Relaxed structures: P63/mmc Mg(0001) on P63/mmc MnBi(10-11)

14 cells of Mg(0001) on 4 of MnBi(10-11), with [5-4-10] along [1-210]; the film is strained by +3.0% and −2.1% in the plane and −0.2% along its normal. The learned potential PET-MAD placed the film on the substrate, for up to three pairs of terminations. DFT then relaxed up to 6 Å on each side of the interface, with the rest of the substrate held and the rest of the film rigid, and the same atoms of each slab alone.

The interface (Bi32Mg70Mn32), relaxed in r2SCAN+rVV10:
134
Lattice="-8.56 0 0 0 -14.1013 0 0 0 38.4" pbc="T T F"
Bi -6.42 -12.27 7.47
Bi -2.14 -12.27 7.47
Bi -4.28 -5.22 7.47
Bi 0 -5.22 7.47
Mn -4.28 -10.345 7.733
Mn 0 -10.345 7.733
Mn -6.42 -3.295 7.733
Mn -2.14 -3.295 7.733
Bi -6.42 -8.42 7.996
Bi -2.14 -8.42 7.996
Bi -4.28 -1.37 7.996
Bi 0 -1.37 7.996
Mn -4.28 -12.896 9.31
Mn 0 -12.896 9.31
Mn -6.42 -5.846 9.31
Mn -2.14 -5.846 9.31
Bi -4.28 -10.322 10.624
Bi 0 -10.322 10.624
Bi -6.42 -3.271 10.624
Bi -2.14 -3.271 10.624
Mn -6.42 -8.397 10.886
Mn -2.14 -8.397 10.886
Mn -4.28 -1.346 10.886
Mn 0 -1.346 10.886
Bi -6.42 -13.522 11.149
Bi -2.14 -13.522 11.149
Bi -4.28 -6.472 11.149
Bi 0 -6.472 11.149
Mn -6.42 -10.948 12.463
Mn -2.14 -10.948 12.463
Mn -4.28 -3.897 12.463
Mn 0 -3.897 12.463
Bi -6.415 -8.379 13.775
Bi -2.149 -8.385 13.783
Bi -8.55 -1.322 13.772
Bi -4.285 -1.318 13.756
Mn -2.14 -13.511 14.041
Mn -8.559 -6.465 13.974
Mn -6.416 -13.503 14.086
Mn -4.285 -6.455 14.09
Bi -8.556 -11.596 14.294
Bi -4.278 -11.581 14.321
Bi -6.418 -4.526 14.312
Bi -2.148 -4.54 14.266
Mn -8.522 -9.063 15.637
Mn -6.387 -1.965 15.632
Mn -2.166 -1.987 15.594
Mn -4.323 -9.018 15.673
Bi -0.032 -6.425 16.758
Bi -2.114 -13.519 16.929
Bi -6.391 -13.493 17.02
Bi -4.309 -6.448 17.023
Mn -0.03 -11.601 17.209
Mn -2.182 -4.489 17.164
Mn -4.236 -11.574 17.253
Mn -6.413 -4.471 17.305
Bi -2.132 -9.638 17.494
Bi -0.01 -2.469 17.5
Bi -4.254 -2.579 17.556
Bi -6.436 -9.724 17.731
Mn -6.608 -7.022 18.605
Mn -2.055 -7.02 18.604
Mn -8.524 -14.062 18.839
Mn -4.208 -14.058 18.763
Mg -0.142 -4.768 19.274
Mg -2.115 -12.552 19.929
Mg -7.867 -11.514 20.086
Mg -2.121 -1.627 20.098
Mg -4.677 -11.105 20.302
Mg -2.986 -4.797 20.321
Mg -4.995 -2.356 20.436
Mg -1.681 -9.607 20.452
Mg -4.077 -7.7 20.51
Mg -6.241 -13.806 20.639
Mg -6.835 -8.824 20.724
Mg -6.103 -5.29 20.676
Mg -7.885 -2.218 20.714
Mg -0.547 -6.967 20.914
Mg -3.545 -0.061 22.441
Mg -0.301 -13.335 22.523
Mg -2.713 -11.232 22.986
Mg -8.309 -10.15 23.034
Mg -5.878 -12.13 23.105
Mg -5.068 -9.176 23.124
Mg -1.414 -5.089 23.128
Mg -3.9 -3.133 23.089
Mg -2.121 -8.131 23.198
Mg -4.47 -6.096 23.157
Mg -7.026 -4.054 23.187
Mg -0.999 -2.087 23.186
Mg -6.394 -1.12 23.237
Mg -7.443 -7.105 23.251
Mg -5.095 -13.893 25.671
Mg -2.038 -12.886 25.671
Mg -7.54 -11.879 25.671
Mg -4.483 -10.872 25.671
Mg -1.426 -9.864 25.671
Mg -6.929 -8.857 25.671
Mg -3.872 -7.85 25.671
Mg -0.815 -6.843 25.671
Mg -6.318 -5.836 25.671
Mg -3.26 -4.828 25.671
Mg -0.203 -3.821 25.671
Mg -5.706 -2.814 25.671
Mg -2.649 -1.807 25.671
Mg -8.152 -0.799 25.671
Mg -0.251 -13.184 28.26
Mg -5.753 -12.176 28.26
Mg -2.696 -11.169 28.26
Mg -8.199 -10.162 28.26
Mg -5.142 -9.155 28.26
Mg -2.085 -8.148 28.26
Mg -7.588 -7.14 28.26
Mg -4.531 -6.133 28.26
Mg -1.473 -5.126 28.26
Mg -6.976 -4.119 28.26
Mg -3.919 -3.111 28.26
Mg -0.862 -2.104 28.26
Mg -6.365 -1.097 28.26
Mg -3.308 -0.09 28.26
Mg -5.094 -13.895 30.869
Mg -2.036 -12.888 30.869
Mg -7.539 -11.88 30.869
Mg -4.482 -10.873 30.869
Mg -1.425 -9.866 30.869
Mg -6.928 -8.859 30.869
Mg -3.871 -7.851 30.869
Mg -0.814 -6.844 30.869
Mg -6.316 -5.837 30.869
Mg -3.259 -4.83 30.869
Mg -0.202 -3.822 30.869
Mg -5.705 -2.815 30.869
Mg -2.648 -1.808 30.869
Mg -8.151 -0.801 30.869

The strained slab of P63/mmc Mg(0001) alone (Mg70), relaxed in r2SCAN+rVV10:
70
Lattice="-8.56 0 0 0 -14.1013 0 0 0 24" pbc="T T F"
Mg -5.094 -13.896 6.779
Mg -2.037 -12.888 6.778
Mg -7.54 -11.881 6.778
Mg -4.483 -10.874 6.778
Mg -1.426 -9.867 6.778
Mg -6.928 -8.86 6.779
Mg -3.871 -7.852 6.779
Mg -0.814 -6.845 6.779
Mg -6.317 -5.838 6.778
Mg -3.26 -4.83 6.778
Mg -0.203 -3.823 6.78
Mg -5.706 -2.816 6.778
Mg -2.649 -1.809 6.779
Mg -8.152 -0.801 6.778
Mg -0.259 -13.168 9.43
Mg -5.762 -12.161 9.429
Mg -2.705 -11.153 9.429
Mg -8.207 -10.146 9.43
Mg -5.15 -9.139 9.43
Mg -2.093 -8.132 9.43
Mg -7.596 -7.124 9.43
Mg -4.539 -6.117 9.43
Mg -1.482 -5.11 9.43
Mg -6.984 -4.103 9.43
Mg -3.928 -3.095 9.43
Mg -0.87 -2.088 9.43
Mg -6.373 -1.081 9.43
Mg -3.316 -0.073 9.43
Mg -5.092 -13.89 11.998
Mg -2.035 -12.883 11.998
Mg -7.537 -11.876 11.998
Mg -4.48 -10.868 11.998
Mg -1.423 -9.861 11.998
Mg -6.926 -8.854 11.998
Mg -3.869 -7.847 11.998
Mg -0.812 -6.84 11.998
Mg -6.315 -5.832 11.998
Mg -3.257 -4.825 11.998
Mg -0.2 -3.818 11.998
Mg -5.703 -2.811 11.998
Mg -2.646 -1.803 11.998
Mg -8.149 -0.796 11.998
Mg -0.248 -13.18 14.587
Mg -5.75 -12.173 14.587
Mg -2.693 -11.166 14.587
Mg -8.196 -10.159 14.587
Mg -5.139 -9.151 14.587
Mg -2.082 -8.144 14.587
Mg -7.585 -7.137 14.587
Mg -4.528 -6.13 14.587
Mg -1.47 -5.122 14.587
Mg -6.973 -4.115 14.587
Mg -3.916 -3.108 14.587
Mg -0.859 -2.101 14.587
Mg -6.362 -1.093 14.587
Mg -3.305 -0.086 14.587
Mg -5.091 -13.892 17.196
Mg -2.033 -12.884 17.196
Mg -7.536 -11.877 17.196
Mg -4.479 -10.87 17.196
Mg -1.422 -9.863 17.196
Mg -6.925 -8.855 17.196
Mg -3.868 -7.848 17.196
Mg -0.811 -6.841 17.196
Mg -6.314 -5.834 17.196
Mg -3.256 -4.826 17.196
Mg -0.199 -3.819 17.196
Mg -5.702 -2.812 17.196
Mg -2.645 -1.805 17.196
Mg -8.148 -0.797 17.196

The interface (Bi32Mg70Mn32), relaxed in r2SCAN+rVV10:
134
Lattice="-8.56 0 0 0 -14.1013 0 0 0 38.4" pbc="T T F"
Mn -4.28 -7.794 7.189
Mn 0 -7.794 7.189
Mn -6.42 -0.744 7.189
Mn -2.14 -0.744 7.189
Bi -6.42 -12.27 8.503
Bi -2.14 -12.27 8.503
Bi -4.28 -5.22 8.503
Bi 0 -5.22 8.503
Mn -4.28 -10.345 8.766
Mn 0 -10.345 8.766
Mn -6.42 -3.295 8.766
Mn -2.14 -3.295 8.766
Bi -6.42 -8.42 9.029
Bi -2.14 -8.42 9.029
Bi -4.28 -1.37 9.029
Bi 0 -1.37 9.029
Mn -4.28 -12.896 10.342
Mn 0 -12.896 10.342
Mn -6.42 -5.846 10.342
Mn -2.14 -5.846 10.342
Bi -4.28 -10.322 11.656
Bi 0 -10.322 11.656
Bi -6.42 -3.271 11.656
Bi -2.14 -3.271 11.656
Mn -6.42 -8.397 11.919
Mn -2.14 -8.397 11.919
Mn -4.28 -1.346 11.919
Mn 0 -1.346 11.919
Bi -6.42 -13.522 12.182
Bi -2.14 -13.522 12.182
Bi -4.28 -6.472 12.182
Bi 0 -6.472 12.182
Mn -6.42 -10.948 13.495
Mn -2.14 -10.948 13.495
Mn -4.28 -3.897 13.495
Mn 0 -3.897 13.495
Bi -6.427 -8.36 14.786
Bi -2.147 -8.36 14.787
Bi -8.549 -1.31 14.8
Bi -4.272 -1.314 14.8
Mn -6.411 -13.493 15.095
Mn -2.135 -13.497 15.108
Mn -4.282 -6.436 15.095
Mn -0.006 -6.444 15.079
Bi -8.559 -11.571 15.336
Bi -4.272 -11.571 15.337
Bi -6.426 -4.52 15.341
Bi -2.139 -4.505 15.29
Mn -4.292 -8.981 16.618
Mn -0.014 -8.984 16.633
Mn -6.414 -1.936 16.648
Mn -2.118 -1.916 16.655
Bi -6.404 -13.508 18.049
Bi -4.303 -6.458 18.031
Bi -0.034 -6.438 17.955
Bi -2.11 -13.482 18.095
Mn -2.157 -4.609 18.118
Mn -8.517 -11.588 18.218
Mn -4.303 -11.604 18.225
Mn -6.447 -4.585 18.243
Bi -2.16 -9.653 18.45
Bi -4.253 -2.647 18.389
Bi -6.433 -9.599 18.465
Bi -0.008 -2.628 18.481
Mg -4.07 -13.624 20.517
Mg -2.595 -7.447 20.554
Mg -6.411 -11.631 20.73
Mg -0.913 -12.578 20.834
Mg -0.196 -9.597 20.804
Mg -5.084 -5.467 20.823
Mg -1.605 -1.478 20.771
Mg -7.101 -0.572 20.77
Mg -8.089 -6.522 20.859
Mg -3.378 -10.602 20.972
Mg -5.658 -8.459 21.012
Mg -2.008 -4.492 21.035
Mg -7.514 -3.598 21.043
Mg -4.559 -2.495 21.191
Mg -2.235 -13.859 23.339
Mg -0.938 -7.833 23.331
Mg -7.69 -12.868 23.396
Mg -4.651 -11.858 23.433
Mg -1.543 -10.865 23.447
Mg -7.04 -9.857 23.434
Mg -3.937 -8.838 23.441
Mg -6.426 -6.811 23.449
Mg -3.387 -5.833 23.418
Mg -8.31 -1.769 23.422
Mg -5.279 -0.718 23.424
Mg -0.296 -4.827 23.5
Mg -5.808 -3.809 23.547
Mg -2.735 -2.79 23.517
Mg -3.935 -13.582 25.984
Mg -0.877 -12.575 25.984
Mg -6.38 -11.567 25.984
Mg -3.323 -10.56 25.984
Mg -0.266 -9.553 25.984
Mg -5.769 -8.546 25.984
Mg -2.712 -7.538 25.984
Mg -8.215 -6.531 25.984
Mg -5.157 -5.524 25.984
Mg -2.1 -4.517 25.984
Mg -7.603 -3.51 25.984
Mg -4.546 -2.502 25.984
Mg -1.489 -1.495 25.984
Mg -6.992 -0.488 25.984
Mg -2.148 -13.879 28.573
Mg -7.651 -12.872 28.573
Mg -4.593 -11.865 28.573
Mg -1.536 -10.858 28.573
Mg -7.039 -9.85 28.573
Mg -3.982 -8.843 28.573
Mg -0.925 -7.836 28.573
Mg -6.428 -6.829 28.573
Mg -3.37 -5.822 28.573
Mg -0.313 -4.814 28.573
Mg -5.816 -3.807 28.573
Mg -2.759 -2.8 28.573
Mg -8.262 -1.793 28.573
Mg -5.205 -0.785 28.573
Mg -3.933 -13.583 31.183
Mg -0.876 -12.576 31.183
Mg -6.379 -11.569 31.183
Mg -3.322 -10.562 31.183
Mg -0.265 -9.554 31.183
Mg -5.768 -8.547 31.183
Mg -2.71 -7.54 31.183
Mg -8.213 -6.533 31.183
Mg -5.156 -5.525 31.183
Mg -2.099 -4.518 31.183
Mg -7.602 -3.511 31.183
Mg -4.545 -2.504 31.183
Mg -1.488 -1.496 31.183
Mg -6.991 -0.489 31.183
